Relaxed structures from a DFT study of Zn(Me-amd) adsorbed on Ru(0001)

They can include metastable forms and reference structures, such as a clean host or a free molecule. Learned potentials proposed many of the starting structures, and made any amorphous part.

A slab (C4H9N2Ru64Zn), relaxed in rev-vdW-DF2 with the first 32 atoms held:
80
Lattice="10.8425 0 0 -5.4212 9.3898 0 0 0 25" pbc="T T F"
Ru 0 1.565 6
Ru 2.711 1.565 6
Ru 5.421 1.565 6
Ru 8.132 1.565 6
Ru -1.355 3.912 6
Ru 1.355 3.912 6
Ru 4.066 3.912 6
Ru 6.777 3.912 6
Ru -2.711 6.26 6
Ru 0 6.26 6
Ru 2.711 6.26 6
Ru 5.421 6.26 6
Ru -4.066 8.607 6
Ru -1.355 8.607 6
Ru 1.355 8.607 6
Ru 4.066 8.607 6
Ru 1.355 0.783 8.138
Ru 4.066 0.783 8.138
Ru 6.777 0.783 8.138
Ru 9.487 0.783 8.138
Ru 0 3.13 8.138
Ru 2.711 3.13 8.138
Ru 5.421 3.13 8.138
Ru 8.132 3.13 8.138
Ru -1.355 5.477 8.138
Ru 1.355 5.477 8.138
Ru 4.066 5.477 8.138
Ru 6.777 5.477 8.138
Ru -2.711 7.825 8.138
Ru 0 7.825 8.138
Ru 2.711 7.825 8.138
Ru 5.421 7.825 8.138
Ru 0.008 1.562 10.28
Ru 2.713 1.562 10.255
Ru 5.432 1.56 10.259
Ru 8.141 1.563 10.279
Ru -1.347 3.908 10.272
Ru 1.362 3.915 10.268
Ru 4.075 3.908 10.265
Ru 6.785 3.91 10.264
Ru -2.702 6.249 10.268
Ru 0 6.257 10.271
Ru 2.713 6.255 10.267
Ru 5.43 6.255 10.269
Ru -4.061 8.608 10.257
Ru -1.348 8.604 10.28
Ru 1.361 8.606 10.272
Ru 4.068 8.601 10.267
Ru 1.351 0.785 12.339
Ru 6.787 0.802 12.325
Ru 9.495 0.777 12.33
Ru 4.087 0.855 12.332
Ru 0.022 3.106 12.321
Ru 2.713 3.127 12.33
Ru 5.427 3.131 12.334
Ru 8.124 3.105 12.325
Ru 1.397 5.458 12.319
Ru 4.072 5.472 12.33
Ru 6.755 5.48 12.324
Ru -2.787 7.793 12.325
Ru 2.737 7.818 12.319
Ru 5.421 7.824 12.329
Ru -1.338 5.475 12.392
Ru 0.039 7.793 12.405
Zn -1.719 8.825 14.376
N -1.123 5.534 14.484
N 0.103 7.517 14.576
H 8.174 4.133 14.678
H 1.181 9.295 14.853
C -0.296 6.337 15.14
H 2.145 7.827 15.133
C -1.767 4.448 15.23
H -1.109 3.567 15.322
C 1.145 8.281 15.279
H -2.096 4.775 16.23
H 0.945 8.375 16.359
C 0.209 5.981 16.517
H 1.299 6.113 16.553
H -0.008 4.94 16.77
H -0.229 6.628 17.294

A slab (C4H9N2Ru64Zn), relaxed in rev-vdW-DF2 with the first 32 atoms held:
80
Lattice="10.8425 0 0 -5.4212 9.3898 0 0 0 25" pbc="T T F"
Ru 0 1.565 6
Ru 2.711 1.565 6
Ru 5.421 1.565 6
Ru 8.132 1.565 6
Ru -1.355 3.912 6
Ru 1.355 3.912 6
Ru 4.066 3.912 6
Ru 6.777 3.912 6
Ru -2.711 6.26 6
Ru 0 6.26 6
Ru 2.711 6.26 6
Ru 5.421 6.26 6
Ru -4.066 8.607 6
Ru -1.355 8.607 6
Ru 1.355 8.607 6
Ru 4.066 8.607 6
Ru 1.355 0.783 8.138
Ru 4.066 0.783 8.138
Ru 6.777 0.783 8.138
Ru 9.487 0.783 8.138
Ru 0 3.13 8.138
Ru 2.711 3.13 8.138
Ru 5.421 3.13 8.138
Ru 8.132 3.13 8.138
Ru -1.355 5.477 8.138
Ru 1.355 5.477 8.138
Ru 4.066 5.477 8.138
Ru 6.777 5.477 8.138
Ru -2.711 7.825 8.138
Ru 0 7.825 8.138
Ru 2.711 7.825 8.138
Ru 5.421 7.825 8.138
Ru 6.781 3.894 10.249
Ru 2.713 6.261 10.243
Ru 4.076 8.612 10.245
Ru 2.711 1.549 10.275
Ru 0.015 1.562 10.268
Ru 5.425 1.561 10.272
Ru 8.141 1.559 10.271
Ru -1.347 3.908 10.265
Ru 1.355 3.925 10.279
Ru 4.08 3.89 10.26
Ru 0.011 6.248 10.273
Ru -2.694 6.262 10.263
Ru 5.441 6.253 10.282
Ru -4.063 8.594 10.282
Ru -1.364 8.608 10.28
Ru 1.346 8.598 10.254
Ru 1.361 0.78 12.334
Ru 4.076 0.777 12.336
Ru 6.776 0.785 12.32
Ru 9.495 0.825 12.32
Ru -0.003 3.129 12.336
Ru 2.7 3.068 12.315
Ru 5.434 3.107 12.334
Ru 8.131 3.122 12.33
Ru 4.03 5.428 12.335
Ru 6.857 5.425 12.331
Ru -1.335 5.469 12.333
Ru -2.708 7.819 12.346
Ru -0.034 7.822 12.326
Ru 2.707 7.878 12.335
Ru 1.424 5.503 12.422
Ru 5.357 7.84 12.405
N 2.85 5.775 14.035
C 3.019 7.204 14.335
Zn 5.762 6.08 14.403
N 4.422 7.566 14.529
H 9.575 0.262 14.906
H 2.851 3.827 14.856
C 2.793 4.872 15.199
H 1.042 7.342 15.161
C 4.666 8.764 15.337
H -5.099 8.976 15.344
C 2.051 7.715 15.39
H 2.006 8.811 15.402
H 1.853 5.006 15.757
H 3.647 5.058 15.881
H 2.333 7.366 16.402
H 4.316 8.636 16.375

A slab (C4H9N2Ru64Zn), relaxed in rev-vdW-DF2 with the first 32 atoms held:
80
Lattice="10.8425 0 0 -5.4212 9.3898 0 0 0 25" pbc="T T F"
Ru 0 1.565 6
Ru 2.711 1.565 6
Ru 5.421 1.565 6
Ru 8.132 1.565 6
Ru -1.355 3.912 6
Ru 1.355 3.912 6
Ru 4.066 3.912 6
Ru 6.777 3.912 6
Ru -2.711 6.26 6
Ru 0 6.26 6
Ru 2.711 6.26 6
Ru 5.421 6.26 6
Ru -4.066 8.607 6
Ru -1.355 8.607 6
Ru 1.355 8.607 6
Ru 4.066 8.607 6
Ru 1.355 0.783 8.138
Ru 4.066 0.783 8.138
Ru 6.777 0.783 8.138
Ru 9.487 0.783 8.138
Ru 0 3.13 8.138
Ru 2.711 3.13 8.138
Ru 5.421 3.13 8.138
Ru 8.132 3.13 8.138
Ru -1.355 5.477 8.138
Ru 1.355 5.477 8.138
Ru 4.066 5.477 8.138
Ru 6.777 5.477 8.138
Ru -2.711 7.825 8.138
Ru 0 7.825 8.138
Ru 2.711 7.825 8.138
Ru 5.421 7.825 8.138
Ru 0.001 1.56 10.257
Ru 2.72 1.563 10.258
Ru 5.42 1.557 10.266
Ru 8.142 1.556 10.274
Ru -1.348 3.912 10.274
Ru 1.365 3.905 10.263
Ru 4.067 3.908 10.262
Ru 6.792 3.899 10.258
Ru -2.689 6.264 10.269
Ru 0.003 6.255 10.276
Ru 2.719 6.258 10.266
Ru 5.413 6.261 10.26
Ru -4.059 8.6 10.261
Ru -1.354 8.594 10.278
Ru 1.362 8.598 10.275
Ru 4.071 8.594 10.272
Ru 4.08 0.736 12.345
Ru 6.772 0.781 12.336
Ru 9.46 0.782 12.318
Ru 5.475 3.148 12.322
Ru 8.146 3.099 12.324
Ru -0.019 3.158 12.316
Ru 2.707 3.164 12.341
Ru 6.781 5.435 12.291
Ru -1.325 5.464 12.328
Ru 1.362 5.477 12.334
Ru 4.042 5.462 12.33
Ru 0.018 7.813 12.337
Ru 2.703 7.814 12.335
Ru 1.339 0.793 12.37
Ru -2.753 7.84 12.388
Ru 5.454 7.797 12.367
N -4.101 7.732 14.194
H 7.149 5.62 14.283
N 1.109 0.643 14.443
Zn 4.223 2.338 14.371
H 0.989 2.722 14.66
C 6.797 6.462 14.932
C -4.35 8.838 14.988
C 0.804 1.818 15.261
H 5.822 6.165 15.35
H -0.255 1.83 15.572
H -3.279 6.49 15.726
H 1.454 1.879 16.151
C -4.701 8.627 16.435
H 5.316 7.905 16.519
H 0.41 0.165 16.921
H -3.847 8.214 16.994

A slab (C4H9N2Ru64Zn), relaxed in rev-vdW-DF2 with the first 32 atoms held:
80
Lattice="10.8425 0 0 -5.4212 9.3898 0 0 0 25" pbc="T T F"
Ru 0 1.565 6
Ru 2.711 1.565 6
Ru 5.421 1.565 6
Ru 8.132 1.565 6
Ru -1.355 3.912 6
Ru 1.355 3.912 6
Ru 4.066 3.912 6
Ru 6.777 3.912 6
Ru -2.711 6.26 6
Ru 0 6.26 6
Ru 2.711 6.26 6
Ru 5.421 6.26 6
Ru -4.066 8.607 6
Ru -1.355 8.607 6
Ru 1.355 8.607 6
Ru 4.066 8.607 6
Ru 1.355 0.783 8.138
Ru 4.066 0.783 8.138
Ru 6.777 0.783 8.138
Ru 9.487 0.783 8.138
Ru 0 3.13 8.138
Ru 2.711 3.13 8.138
Ru 5.421 3.13 8.138
Ru 8.132 3.13 8.138
Ru -1.355 5.477 8.138
Ru 1.355 5.477 8.138
Ru 4.066 5.477 8.138
Ru 6.777 5.477 8.138
Ru -2.711 7.825 8.138
Ru 0 7.825 8.138
Ru 2.711 7.825 8.138
Ru 5.421 7.825 8.138
Ru 0 1.558 10.268
Ru 2.708 1.564 10.263
Ru 5.432 1.56 10.278
Ru 8.138 1.562 10.275
Ru -1.354 3.91 10.276
Ru 1.363 3.908 10.284
Ru 4.067 3.909 10.257
Ru 6.787 3.91 10.264
Ru -2.704 6.252 10.262
Ru 0.004 6.256 10.282
Ru 2.716 6.258 10.266
Ru 5.43 6.256 10.278
Ru -4.064 8.605 10.262
Ru -1.35 8.595 10.257
Ru 1.358 8.602 10.256
Ru 4.073 8.604 10.266
Ru 4.012 0.738 12.33
Ru 6.772 0.743 12.339
Ru 1.375 0.786 12.323
Ru 2.717 3.128 12.336
Ru 0.046 3.157 12.321
Ru 5.41 3.176 12.338
Ru -1.332 5.5 12.325
Ru 1.36 5.479 12.334
Ru 4.065 5.474 12.328
Ru 6.764 5.494 12.329
Ru -2.712 7.821 12.331
Ru 0.002 7.819 12.336
Ru 2.695 7.808 12.316
Ru 5.433 7.805 12.323
Ru 9.484 0.792 12.391
Ru 8.155 3.127 12.39
Zn 5.308 1.56 14.364
N 9.419 0.961 14.456
N 8.404 3.055 14.453
H 4.522 8.329 14.643
H 7.175 4.745 14.652
C 9.039 2.07 15.104
C 7.938 4.201 15.235
C 4.547 9.249 15.25
H 0.178 0.039 15.536
H -2.088 4.912 15.457
H 7.457 3.891 16.178
H 3.947 9.056 16.155
C 9.336 2.221 16.578
H -1.304 3.268 16.827
H -0.63 1.632 16.867
H 8.486 1.887 17.197

A slab (C4H9N2Ru64Zn), relaxed in rev-vdW-DF2 with the first 32 atoms held:
80
Lattice="10.8425 0 0 -5.4212 9.3898 0 0 0 25" pbc="T T F"
Ru 0 1.565 6
Ru 2.711 1.565 6
Ru 5.421 1.565 6
Ru 8.132 1.565 6
Ru -1.355 3.912 6
Ru 1.355 3.912 6
Ru 4.066 3.912 6
Ru 6.777 3.912 6
Ru -2.711 6.26 6
Ru 0 6.26 6
Ru 2.711 6.26 6
Ru 5.421 6.26 6
Ru -4.066 8.607 6
Ru -1.355 8.607 6
Ru 1.355 8.607 6
Ru 4.066 8.607 6
Ru 1.355 0.783 8.138
Ru 4.066 0.783 8.138
Ru 6.777 0.783 8.138
Ru 9.487 0.783 8.138
Ru 0 3.13 8.138
Ru 2.711 3.13 8.138
Ru 5.421 3.13 8.138
Ru 8.132 3.13 8.138
Ru -1.355 5.477 8.138
Ru 1.355 5.477 8.138
Ru 4.066 5.477 8.138
Ru 6.777 5.477 8.138
Ru -2.711 7.825 8.138
Ru 0 7.825 8.138
Ru 2.711 7.825 8.138
Ru 5.421 7.825 8.138
Ru 0.012 1.559 10.267
Ru 2.72 1.564 10.273
Ru 5.426 1.561 10.279
Ru 8.137 1.565 10.257
Ru -1.349 3.908 10.281
Ru 1.362 3.906 10.273
Ru 4.065 3.912 10.267
Ru 6.787 3.907 10.257
Ru -2.703 6.261 10.266
Ru 0.007 6.253 10.279
Ru 2.719 6.254 10.265
Ru 5.425 6.256 10.268
Ru -4.059 8.607 10.269
Ru -1.348 8.604 10.271
Ru 1.358 8.601 10.26
Ru 4.069 8.602 10.264
Ru 6.833 0.727 12.333
Ru 1.322 0.757 12.319
Ru 9.486 0.782 12.329
Ru -0.024 3.122 12.32
Ru 8.143 3.133 12.339
Ru 5.439 3.216 12.326
Ru -1.353 5.474 12.33
Ru 1.346 5.498 12.323
Ru 4.091 5.493 12.325
Ru 6.779 5.481 12.328
Ru -2.725 7.802 12.321
Ru 0.019 7.807 12.325
Ru 2.712 7.824 12.332
Ru 5.417 7.822 12.33
Ru 4.025 0.767 12.405
Ru 2.708 3.115 12.391
Zn 5.805 1.775 14.375
N 2.656 2.904 14.484
N 3.755 0.848 14.572
H 2.224 4.945 14.676
H -0.67 8.411 14.845
C 2.939 1.787 15.14
H -2.421 8.319 15.144
C 2.046 4.008 15.231
H 0.953 3.884 15.328
C -1.524 8.954 15.278
H 2.498 4.13 16.228
H -1.332 9.084 16.355
C 2.384 1.53 16.52
H 1.945 0.523 16.557
H 1.6 2.245 16.78
H 3.169 1.576 17.293
